Relaxed structures from a DFT study of the etch step (*O)3Si(OH) + H3PO4(g) → (*O)2Si(OH)(OPO(OH)2) + *OH (H3PO4 breaking the Si-O back bond) on amorphous SiO2 with 4.1 OH per nm²

They can include metastable forms, forms that only their symmetry keeps from distorting, and reference structures, such as a clean host or a free molecule. Many lattices were held, and may come from another functional. Learned potentials proposed many of the starting structures, and made any amorphous part.

A slab (15 H, 64 O, 1 P and 29 Si atoms), relaxed in r2SCAN+rVV10 with the first 34 atoms held:
109
Lattice="12.0481 0 0 -0.1842 12.0409 0 0 0 27.5" pbc="T T F"
H 6.495 8.504 6
H 1.397 2.37 6.221
H 5.891 4.253 6.189
H 11.44 11.547 6.235
O 0.269 11.591 6.618
O 0.771 2.226 6.933
O 8.161 3.645 7.092
H 10.633 4.226 7.212
Si 6.606 3.958 7.436
Si 6.571 8.685 7.449
Si 0.771 0.764 7.654
O 7.192 10.182 7.743
H 2.94 4.14 7.884
Si 9.444 3.98 8.027
O 5.941 2.668 8.148
O 7.549 7.546 8.092
O 5.076 8.57 8.086
O 2.237 0.405 8.21
O 6.488 5.182 8.481
O 9.145 0.083 8.704
O 11.695 0.874 8.784
O 9.067 5.368 8.81
O 3.884 10.753 8.875
O 9.703 2.679 8.951
Si 7.654 6.183 8.968
Si 7.948 10.878 9
Si 3.326 0.06 9.347
Si 10.2 1.178 9.301
Si 4.285 9.267 9.312
O 8.806 9.659 9.647
O 2.968 8.441 9.835
O 6.863 11.426 10.101
O 5.329 9.28 10.562
O 2.308 11.819 10.685
Si 2.997 4.295 9.331
O 2.997 5.892 9.46
O 4.475 1.166 9.668
Si 5.362 2.527 9.669
O 4.367 3.749 9.987
O 1.791 3.598 10.169
O 7.317 6.431 10.531
Si 2.855 7.021 10.575
O 6.522 2.699 10.809
O 10.39 1.107 10.9
Si 9.21 9.494 11.214
O 1.417 6.792 11.294
O 10.7 10.011 11.485
O 11.747 3.267 11.628
O 4.141 7.03 11.577
Si 1.313 3.313 11.694
O 9.015 7.976 11.709
Si 7.128 11.513 11.708
O 9.071 3.203 11.791
O 8.006 0.896 11.86
Si 7.669 7.104 11.947
Si 4.969 8.401 11.91
Si 10.463 2.345 11.95
Si 7.64 2.441 11.965
Si 2.026 0.286 12.145
O 8.192 10.376 12.108
O 1.988 1.923 12.238
O 0.352 11.794 12.383
O 6.417 7.998 12.497
O 1.715 4.577 12.667
Si 1.195 6.125 12.76
O 3.99 9.27 12.848
Si 11.449 10.572 12.805
O 5.928 11.416 12.79
O 7.973 6.048 13.129
O 0.265 9.303 13.321
O 2.792 11.641 13.271
O 10.679 1.775 13.438
O 11.723 6.156 13.35
O 7.102 2.736 13.476
H 5.994 4.035 13.468
O 1.984 7.166 13.74
O 5.289 4.63 13.833
O 10.403 11.178 13.894
Si 3.393 10.288 13.958
Si 10.107 0.618 14.432
O 8.501 0.739 14.433
Si 1.187 8.463 14.361
Si 5.985 11.313 14.449
Si 8.267 6.405 14.694
H 8.007 10.424 14.684
Si 11.206 6.616 14.842
O 9.697 7.175 14.767
Si 7.323 1.896 14.941
O 2.295 9.511 14.876
O 7.097 10.211 14.923
O 4.585 10.682 14.946
O 6.172 0.74 15.108
H 6.949 8.228 15.145
P 5.083 4.227 15.326
H 3.459 2.852 15.409
O 7.063 7.281 15.352
O 0.147 7.784 15.415
O 3.59 3.797 15.559
O 8.284 5.051 15.567
O 6.016 3.121 15.711
H 9.157 4.663 15.718
O 11.134 5.321 15.83
O 10.732 0.809 15.913
H 5.808 6.199 15.904
H 11.924 4.795 15.979
O 8.304 2.403 16.171
O 5.144 5.514 16.177
H 10.148 1.351 16.462
H 7.906 3.123 16.669

A slab (15 H, 64 O, 1 P and 29 Si atoms), relaxed in r2SCAN+rVV10 with the first 34 atoms held:
109
Lattice="12.0481 0 0 -0.1842 12.0409 0 0 0 27.5" pbc="T T F"
H 6.495 8.504 6
H 1.397 2.37 6.221
H 5.891 4.253 6.189
H 11.44 11.547 6.235
O 0.269 11.591 6.618
O 0.771 2.226 6.933
O 8.161 3.645 7.092
H 10.633 4.226 7.212
Si 6.606 3.958 7.436
Si 6.571 8.685 7.449
Si 0.771 0.764 7.654
O 7.192 10.182 7.743
H 2.94 4.14 7.884
Si 9.444 3.98 8.027
O 5.941 2.668 8.148
O 7.549 7.546 8.092
O 5.076 8.57 8.086
O 2.237 0.405 8.21
O 6.488 5.182 8.481
O 9.145 0.083 8.704
O 11.695 0.874 8.784
O 9.067 5.368 8.81
O 3.884 10.753 8.875
O 9.703 2.679 8.951
Si 7.654 6.183 8.968
Si 7.948 10.878 9
Si 3.326 0.06 9.347
Si 10.2 1.178 9.301
Si 4.285 9.267 9.312
O 8.806 9.659 9.647
O 2.968 8.441 9.835
O 6.863 11.426 10.101
O 5.329 9.28 10.562
O 2.308 11.819 10.685
Si 2.955 4.256 9.356
O 2.975 5.858 9.491
Si 5.36 2.509 9.643
O 4.483 1.144 9.662
O 4.322 3.69 10.01
O 1.712 3.583 10.195
O 7.355 6.486 10.522
O 6.668 2.629 10.568
Si 2.872 7.016 10.579
O 10.244 1.036 10.908
Si 9.281 9.543 11.195
O 1.46 6.796 11.348
O 10.84 9.877 11.388
O 4.167 7.031 11.566
Si 1.262 3.244 11.73
Si 7.161 11.56 11.714
O 11.699 3.055 11.802
O 8.987 8.078 11.79
O 9.008 3.125 11.932
Si 4.991 8.399 11.912
Si 7.454 2.581 11.991
Si 7.69 7.122 11.955
Si 10.339 2.193 12.051
O 8.437 10.622 12.054
Si 2.065 0.277 12.154
O 7.67 0.992 12.228
O 2.029 1.9 12.251
O 0.379 11.772 12.33
O 6.421 7.972 12.518
O 1.668 4.522 12.68
Si 11.654 10.405 12.675
Si 1.234 6.085 12.785
O 6.024 11.058 12.766
O 4.014 9.23 12.895
O 6.53 3.349 13.02
O 8.04 6.008 13.05
O 0.623 9.211 13.069
O 2.824 11.617 13.28
O 11.757 6.176 13.354
O 10.409 1.462 13.492
O 2.062 7.044 13.833
O 10.675 10.839 13.906
H 6.387 3.234 13.989
Si 3.467 10.299 13.979
Si 1.327 8.433 14.309
Si 6.195 10.927 14.391
H 7.965 9.579 14.478
Si 10.76 0.303 14.552
Si 8.487 5.925 14.589
O 7.07 9.623 14.836
O 8.902 4.403 14.928
Si 11.302 6.628 14.863
O 9.729 6.958 14.856
O 2.386 9.495 14.915
O 4.686 10.737 14.946
O 7.034 0.217 15.034
O 0.123 0.734 15.237
O 0.138 7.934 15.309
O 5.866 3.21 15.542
H 9.656 4.277 15.518
O 7.273 6.335 15.608
H 6.91 7.229 15.554
O 9.605 0.222 15.681
H 0.46 0.178 15.943
O 11.482 5.398 15.922
H 0.305 5.016 16.052
Si 8.121 0.534 16.191
O 7.995 2.144 16.531
P 6.708 3.014 16.729
H 7.133 5.109 16.839
O 7.175 4.323 17.437
O 7.701 11.724 17.544
O 5.988 2.173 17.882
H 5.051 2.394 17.943
H 6.985 12.029 18.11

A slab (15 H, 64 O, 1 P and 29 Si atoms), relaxed in r2SCAN+rVV10 with the first 34 atoms held:
109
Lattice="12.0481 0 0 -0.1842 12.0409 0 0 0 27.5" pbc="T T F"
H 6.495 8.504 6
H 1.397 2.37 6.221
H 5.891 4.253 6.189
H 11.44 11.547 6.235
O 0.269 11.591 6.618
O 0.771 2.226 6.933
O 8.161 3.645 7.092
H 10.633 4.226 7.212
Si 6.606 3.958 7.436
Si 6.571 8.685 7.449
Si 0.771 0.764 7.654
O 7.192 10.182 7.743
H 2.94 4.14 7.884
Si 9.444 3.98 8.027
O 5.941 2.668 8.148
O 7.549 7.546 8.092
O 5.076 8.57 8.086
O 2.237 0.405 8.21
O 6.488 5.182 8.481
O 9.145 0.083 8.704
O 11.695 0.874 8.784
O 9.067 5.368 8.81
O 3.884 10.753 8.875
O 9.703 2.679 8.951
Si 7.654 6.183 8.968
Si 7.948 10.878 9
Si 3.326 0.06 9.347
Si 10.2 1.178 9.301
Si 4.285 9.267 9.312
O 8.806 9.659 9.647
O 2.968 8.441 9.835
O 6.863 11.426 10.101
O 5.329 9.28 10.562
O 2.308 11.819 10.685
Si 3.035 4.308 9.325
O 3.064 5.905 9.428
O 4.474 1.161 9.66
Si 5.365 2.511 9.665
O 4.393 3.744 9.994
O 1.819 3.635 10.164
O 7.315 6.414 10.535
Si 2.859 7.013 10.556
O 6.536 2.607 10.801
O 10.346 1.099 10.904
O 1.398 6.735 11.214
Si 9.198 9.466 11.215
O 11.732 3.29 11.522
O 10.677 10.01 11.498
O 4.124 7.03 11.58
Si 1.298 3.323 11.665
O 8.999 7.952 11.709
Si 7.107 11.477 11.705
O 9.043 3.178 11.778
Si 10.464 2.372 11.909
Si 4.956 8.398 11.914
Si 7.621 2.417 11.988
Si 7.653 7.074 11.965
Si 2.012 0.29 12.143
O 7.969 0.847 12.065
O 8.172 10.346 12.106
O 1.958 1.932 12.213
O 0.327 11.812 12.367
O 6.403 7.986 12.496
O 1.672 4.584 12.672
Si 1.137 6.156 12.711
O 5.862 11.315 12.72
O 3.975 9.273 12.844
Si 11.419 10.601 12.81
O 7.943 6.022 13.154
O 11.684 6.184 13.309
O 2.771 11.636 13.267
O 10.752 1.857 13.4
O 0.225 9.355 13.366
O 7.098 2.764 13.498
H 5.721 3.922 13.61
O 4.965 4.544 13.622
O 1.946 7.221 13.636
O 10.343 11.258 13.859
Si 3.372 10.283 13.958
H 2.585 4.412 14.269
Si 1.168 8.472 14.358
Si 5.965 11.261 14.371
Si 10.353 0.724 14.483
H 8.031 10.389 14.464
Si 8.3 6.392 14.714
O 9.708 7.202 14.73
Si 11.208 6.596 14.847
O 7.155 10.251 14.848
O 6.271 0.721 14.925
O 8.815 1.063 14.866
Si 7.406 1.859 14.872
O 2.286 9.508 14.877
O 4.582 10.684 14.937
O 2.982 4.606 15.137
P 4.505 4.95 15.081
O 4.549 6.511 15.138
H 7.144 8.293 15.196
H 5.467 6.848 15.294
O 7.125 7.331 15.349
O 0.16 7.764 15.404
O 8.564 5.075 15.584
O 11.332 0.762 15.759
H 8.003 4.29 15.794
O 11.279 5.311 15.814
H 10.394 4.956 16.006
O 7.316 2.855 16.124
H 6.425 3.348 16.231
O 5.281 4.298 16.155
H 11.416 1.565 16.279

A slab (15 H, 64 O, 1 P and 29 Si atoms), relaxed in r2SCAN+rVV10 with the first 34 atoms held:
109
Lattice="12.0481 0 0 -0.1842 12.0409 0 0 0 27.5" pbc="T T F"
H 6.495 8.504 6
H 1.397 2.37 6.221
H 5.891 4.253 6.189
H 11.44 11.547 6.235
O 0.269 11.591 6.618
O 0.771 2.226 6.933
O 8.161 3.645 7.092
H 10.633 4.226 7.212
Si 6.606 3.958 7.436
Si 6.571 8.685 7.449
Si 0.771 0.764 7.654
O 7.192 10.182 7.743
H 2.94 4.14 7.884
Si 9.444 3.98 8.027
O 5.941 2.668 8.148
O 7.549 7.546 8.092
O 5.076 8.57 8.086
O 2.237 0.405 8.21
O 6.488 5.182 8.481
O 9.145 0.083 8.704
O 11.695 0.874 8.784
O 9.067 5.368 8.81
O 3.884 10.753 8.875
O 9.703 2.679 8.951
Si 7.654 6.183 8.968
Si 7.948 10.878 9
Si 3.326 0.06 9.347
Si 10.2 1.178 9.301
Si 4.285 9.267 9.312
O 8.806 9.659 9.647
O 2.968 8.441 9.835
O 6.863 11.426 10.101
O 5.329 9.28 10.562
O 2.308 11.819 10.685
Si 3.005 4.288 9.331
O 2.96 5.882 9.47
O 4.47 1.168 9.662
Si 5.36 2.522 9.669
O 4.388 3.761 9.983
O 1.812 3.549 10.145
O 7.323 6.408 10.541
Si 2.841 7.022 10.577
O 6.52 2.627 10.821
O 10.326 1.079 10.904
Si 9.213 9.474 11.212
O 1.4 6.828 11.302
O 11.726 3.254 11.529
O 10.702 9.979 11.507
O 4.14 7.014 11.558
Si 1.297 3.292 11.664
O 9.004 7.96 11.702
Si 7.106 11.474 11.701
O 9.039 3.167 11.782
Si 10.453 2.348 11.915
Si 4.95 8.392 11.905
Si 7.605 2.431 12.012
Si 7.653 7.097 11.96
O 7.923 0.855 12.088
O 8.204 10.373 12.099
Si 2.02 0.269 12.153
O 1.945 1.902 12.23
O 0.348 11.759 12.396
O 6.409 8.019 12.476
O 1.672 4.573 12.614
Si 1.156 6.115 12.743
O 5.852 11.256 12.694
O 3.936 9.242 12.823
Si 11.435 10.552 12.831
O 7.93 6.098 13.199
O 2.786 11.615 13.276
O 10.731 1.816 13.402
O 11.705 6.157 13.358
O 0.228 9.288 13.391
O 7.123 2.799 13.533
H 5.682 3.956 13.625
O 4.852 4.471 13.676
O 1.971 7.125 13.754
O 10.358 11.213 13.881
Si 3.377 10.254 13.954
Si 5.961 11.262 14.34
Si 1.179 8.432 14.395
Si 10.336 0.687 14.487
H 8.084 10.547 14.515
Si 8.293 6.587 14.725
O 9.751 7.284 14.711
O 6.227 0.734 14.847
O 8.785 0.992 14.848
O 4.813 6.767 14.759
O 7.202 10.322 14.842
Si 7.4 1.844 14.881
Si 11.203 6.591 14.873
O 2.299 9.478 14.889
O 4.609 10.626 14.921
P 4.706 5.235 15.047
H 5.703 7.16 15.004
H 7.237 8.61 15.113
H 2.679 5.833 15.175
O 7.186 7.642 15.283
O 3.2 5.056 15.438
O 0.191 7.72 15.461
O 8.381 5.314 15.705
O 11.297 0.744 15.777
O 11.167 5.309 15.844
H 7.532 4.944 16.011
O 5.661 4.732 16.064
H 10.274 5.018 16.089
O 7.331 2.706 16.218
H 11.342 1.547 16.301
H 6.562 3.317 16.304

A slab (15 H, 64 O, 1 P and 29 Si atoms), relaxed in r2SCAN+rVV10 with the first 34 atoms held:
109
Lattice="12.0481 0 0 -0.1842 12.0409 0 0 0 27.5" pbc="T T F"
H 6.495 8.504 6
H 1.397 2.37 6.221
H 5.891 4.253 6.189
H 11.44 11.547 6.235
O 0.269 11.591 6.618
O 0.771 2.226 6.933
O 8.161 3.645 7.092
H 10.633 4.226 7.212
Si 6.606 3.958 7.436
Si 6.571 8.685 7.449
Si 0.771 0.764 7.654
O 7.192 10.182 7.743
H 2.94 4.14 7.884
Si 9.444 3.98 8.027
O 5.941 2.668 8.148
O 7.549 7.546 8.092
O 5.076 8.57 8.086
O 2.237 0.405 8.21
O 6.488 5.182 8.481
O 9.145 0.083 8.704
O 11.695 0.874 8.784
O 9.067 5.368 8.81
O 3.884 10.753 8.875
O 9.703 2.679 8.951
Si 7.654 6.183 8.968
Si 7.948 10.878 9
Si 3.326 0.06 9.347
Si 10.2 1.178 9.301
Si 4.285 9.267 9.312
O 8.806 9.659 9.647
O 2.968 8.441 9.835
O 6.863 11.426 10.101
O 5.329 9.28 10.562
O 2.308 11.819 10.685
Si 3.03 4.306 9.324
O 3.067 5.903 9.42
O 4.475 1.16 9.659
Si 5.364 2.511 9.665
O 4.386 3.741 9.995
O 1.81 3.64 10.163
O 7.324 6.428 10.533
Si 2.865 7.01 10.549
O 6.529 2.611 10.806
O 10.334 1.099 10.905
O 1.401 6.732 11.201
Si 9.202 9.475 11.215
O 11.725 3.28 11.529
O 10.676 10.033 11.492
O 4.131 7.021 11.572
Si 1.291 3.32 11.664
O 9.009 7.963 11.721
Si 7.1 11.474 11.705
O 9.028 3.173 11.794
Si 10.45 2.368 11.917
Si 4.96 8.391 11.911
Si 7.601 2.42 12.006
Si 7.665 7.077 11.97
Si 2.017 0.292 12.144
O 7.943 0.848 12.081
O 8.178 10.355 12.106
O 1.963 1.935 12.212
O 0.331 11.823 12.375
O 6.407 7.981 12.499
O 1.664 4.583 12.671
Si 1.131 6.156 12.695
O 5.852 11.277 12.709
O 3.96 9.255 12.833
Si 11.413 10.616 12.809
O 7.966 6.013 13.137
O 11.673 6.187 13.284
O 2.779 11.634 13.264
O 10.738 1.849 13.406
O 0.212 9.36 13.354
O 7.065 2.766 13.512
O 1.931 7.222 13.629
H 5.65 3.909 13.663
O 4.874 4.506 13.687
Si 3.37 10.272 13.948
O 10.341 11.265 13.868
H 2.526 4.431 14.294
Si 1.155 8.481 14.343
H 8.029 10.362 14.437
Si 5.962 11.225 14.36
Si 10.323 0.729 14.494
Si 8.309 6.28 14.724
O 9.734 7.058 14.809
O 7.16 10.232 14.841
O 6.243 0.691 14.898
O 8.783 1.067 14.869
Si 7.363 1.843 14.877
Si 11.257 6.55 14.851
O 2.274 9.51 14.867
O 4.584 10.644 14.932
P 4.433 4.93 15.147
O 2.882 4.686 15.166
O 4.556 6.485 15.227
H 7.17 8.2 15.202
H 5.493 6.785 15.36
O 7.145 7.241 15.365
O 0.152 7.777 15.397
O 8.522 4.932 15.515
O 11.28 0.781 15.789
H 7.951 4.199 15.828
O 11.494 5.251 15.785
O 7.224 2.786 16.164
O 5.146 4.211 16.22
H 6.334 3.263 16.278
H 0.283 5.222 16.26
H 11.235 1.55 16.362

A slab (15 H, 64 O, 1 P and 29 Si atoms), relaxed in r2SCAN+rVV10 with the first 34 atoms held:
109
Lattice="12.0481 0 0 -0.1842 12.0409 0 0 0 27.5" pbc="T T F"
H 6.495 8.504 6
H 1.397 2.37 6.221
H 5.891 4.253 6.189
H 11.44 11.547 6.235
O 0.269 11.591 6.618
O 0.771 2.226 6.933
O 8.161 3.645 7.092
H 10.633 4.226 7.212
Si 6.606 3.958 7.436
Si 6.571 8.685 7.449
Si 0.771 0.764 7.654
O 7.192 10.182 7.743
H 2.94 4.14 7.884
Si 9.444 3.98 8.027
O 5.941 2.668 8.148
O 7.549 7.546 8.092
O 5.076 8.57 8.086
O 2.237 0.405 8.21
O 6.488 5.182 8.481
O 9.145 0.083 8.704
O 11.695 0.874 8.784
O 9.067 5.368 8.81
O 3.884 10.753 8.875
O 9.703 2.679 8.951
Si 7.654 6.183 8.968
Si 7.948 10.878 9
Si 3.326 0.06 9.347
Si 10.2 1.178 9.301
Si 4.285 9.267 9.312
O 8.806 9.659 9.647
O 2.968 8.441 9.835
O 6.863 11.426 10.101
O 5.329 9.28 10.562
O 2.308 11.819 10.685
Si 3.017 4.298 9.328
O 3.025 5.894 9.459
O 4.472 1.163 9.662
Si 5.364 2.516 9.665
O 4.382 3.746 9.991
O 1.805 3.599 10.152
O 7.319 6.415 10.537
Si 2.857 7.021 10.572
O 6.536 2.637 10.792
O 10.339 1.088 10.905
Si 9.21 9.469 11.212
O 1.41 6.78 11.271
O 11.73 3.274 11.544
O 10.701 9.979 11.499
O 4.133 7.038 11.588
Si 1.299 3.31 11.666
O 9.012 7.951 11.702
Si 7.118 11.472 11.71
O 9.047 3.175 11.77
Si 10.456 2.357 11.917
Si 4.968 8.408 11.918
Si 7.605 2.447 11.995
Si 7.662 7.086 11.963
Si 1.999 0.281 12.136
O 7.917 0.867 12.062
O 8.206 10.366 12.092
O 1.95 1.916 12.215
O 0.326 11.783 12.361
O 6.416 8.005 12.488
O 1.697 4.568 12.648
Si 1.184 6.119 12.739
O 5.882 11.24 12.737
Si 11.418 10.578 12.819
O 3.987 9.259 12.88
O 7.942 6.054 13.172
O 11.719 6.125 13.343
O 2.75 11.619 13.263
O 10.736 1.835 13.41
O 0.223 9.323 13.389
O 7.118 2.819 13.498
O 1.965 7.177 13.708
O 10.37 11.242 13.877
Si 3.353 10.282 13.961
Si 1.167 8.447 14.376
Si 5.96 11.281 14.377
Si 10.281 0.703 14.472
Si 8.232 6.474 14.729
O 8.729 1.009 14.794
Si 7.357 1.874 14.816
Si 11.202 6.576 14.836
O 9.713 7.159 14.771
O 6.182 0.771 14.881
O 2.283 9.49 14.896
O 7.142 10.339 14.945
O 4.533 10.747 14.959
H 7.105 8.397 15.101
O 7.127 7.454 15.346
O 0.159 7.724 15.429
O 8.304 5.115 15.641
O 11.199 0.956 15.784
H 11.795 4.602 15.813
O 11.108 5.274 15.82
H 9.216 4.929 15.928
H 7.336 10.613 15.887
H 7.488 3.721 16.06
O 7.224 2.774 16.152
H 11 0.454 16.577
H 4.608 11.212 16.797
O 7.23 11.41 17.33
H 6.685 1.973 17.545
O 4.693 11.518 17.718
P 6.133 11.95 18.163
O 6.357 1.465 18.33
O 6.094 11.447 19.658
H 6.779 11.852 20.201

A slab (15 H, 64 O, 1 P and 29 Si atoms), relaxed in r2SCAN+rVV10 with the first 34 atoms held:
109
Lattice="12.0481 0 0 -0.1842 12.0409 0 0 0 27.5" pbc="T T F"
H 6.495 8.504 6
H 1.397 2.37 6.221
H 5.891 4.253 6.189
H 11.44 11.547 6.236
O 0.269 11.59 6.618
O 0.771 2.226 6.933
O 8.161 3.645 7.092
H 10.634 4.226 7.212
Si 6.606 3.958 7.436
Si 6.571 8.685 7.449
Si 0.771 0.764 7.654
O 7.192 10.182 7.744
H 2.94 4.14 7.884
Si 9.444 3.98 8.027
O 5.941 2.668 8.148
O 7.549 7.546 8.092
O 5.076 8.57 8.086
O 2.237 0.405 8.21
O 6.488 5.182 8.481
O 9.145 0.083 8.704
O 11.695 0.874 8.784
O 9.067 5.368 8.81
O 3.884 10.753 8.875
O 9.703 2.679 8.951
Si 7.654 6.183 8.968
Si 7.948 10.878 9
Si 3.326 0.06 9.346
Si 10.2 1.178 9.301
Si 4.285 9.267 9.312
O 8.806 9.659 9.647
O 2.968 8.441 9.835
O 6.863 11.426 10.101
O 5.329 9.28 10.562
O 2.308 11.819 10.685
Si 2.947 4.265 9.355
O 2.967 5.863 9.499
O 4.486 1.149 9.662
Si 5.351 2.519 9.65
O 4.322 3.705 10.005
O 1.721 3.569 10.195
O 7.367 6.431 10.545
Si 2.862 7.022 10.592
O 6.594 2.675 10.687
O 10.276 1.019 10.901
Si 9.271 9.513 11.194
O 1.446 6.785 11.353
O 10.827 9.873 11.358
O 4.16 7.039 11.578
Si 1.291 3.228 11.737
O 9.028 8.021 11.739
Si 7.145 11.522 11.713
O 11.735 3.024 11.823
O 9.078 3.123 11.901
Si 4.982 8.416 11.916
Si 7.564 2.522 11.972
Si 7.689 7.136 11.96
Si 10.391 2.146 12.064
O 8.349 10.514 12.066
Si 2.057 0.261 12.155
O 7.816 0.946 12.156
O 2.057 1.886 12.256
O 0.372 11.752 12.298
O 6.441 8.049 12.459
Si 11.663 10.371 12.643
O 1.69 4.512 12.677
O 5.911 11.269 12.736
Si 1.218 6.066 12.79
O 4.019 9.243 12.905
O 0.624 9.173 13.051
O 7.965 6.154 13.205
O 6.846 3.105 13.302
O 2.792 11.596 13.282
O 11.739 6.117 13.37
O 10.413 1.405 13.495
O 2.053 7.016 13.831
O 10.685 10.785 13.859
Si 3.449 10.291 13.995
Si 1.309 8.402 14.312
Si 6.005 11.481 14.375
Si 10.763 0.22 14.553
O 6.208 1.009 14.786
Si 6.714 2.53 14.801
Si 8.134 6.672 14.75
Si 11.29 6.544 14.891
H 7.5 8.944 14.935
O 2.373 9.463 14.915
O 4.641 10.817 14.941
O 9.732 6.82 15.026
O 7.278 10.705 14.971
O 7.356 8.003 15.142
O 0.119 0.697 15.226
O 0.126 7.867 15.303
H 8.093 11.2 15.266
O 8.195 2.602 15.549
O 9.411 12.014 15.643
O 5.702 3.424 15.707
H 5.969 4.365 15.669
O 7.491 5.502 15.682
O 11.556 5.293 15.93
H 0.386 0.263 16.04
H 0.404 4.964 16.042
H 9.566 0.593 16.433
H 8.083 5.231 16.406
H 10.198 4.381 16.724
P 8.662 2.788 17.043
O 9.32 4.22 17.143
H 6.567 3.167 17.367
O 9.558 1.715 17.493
O 7.365 2.953 17.898
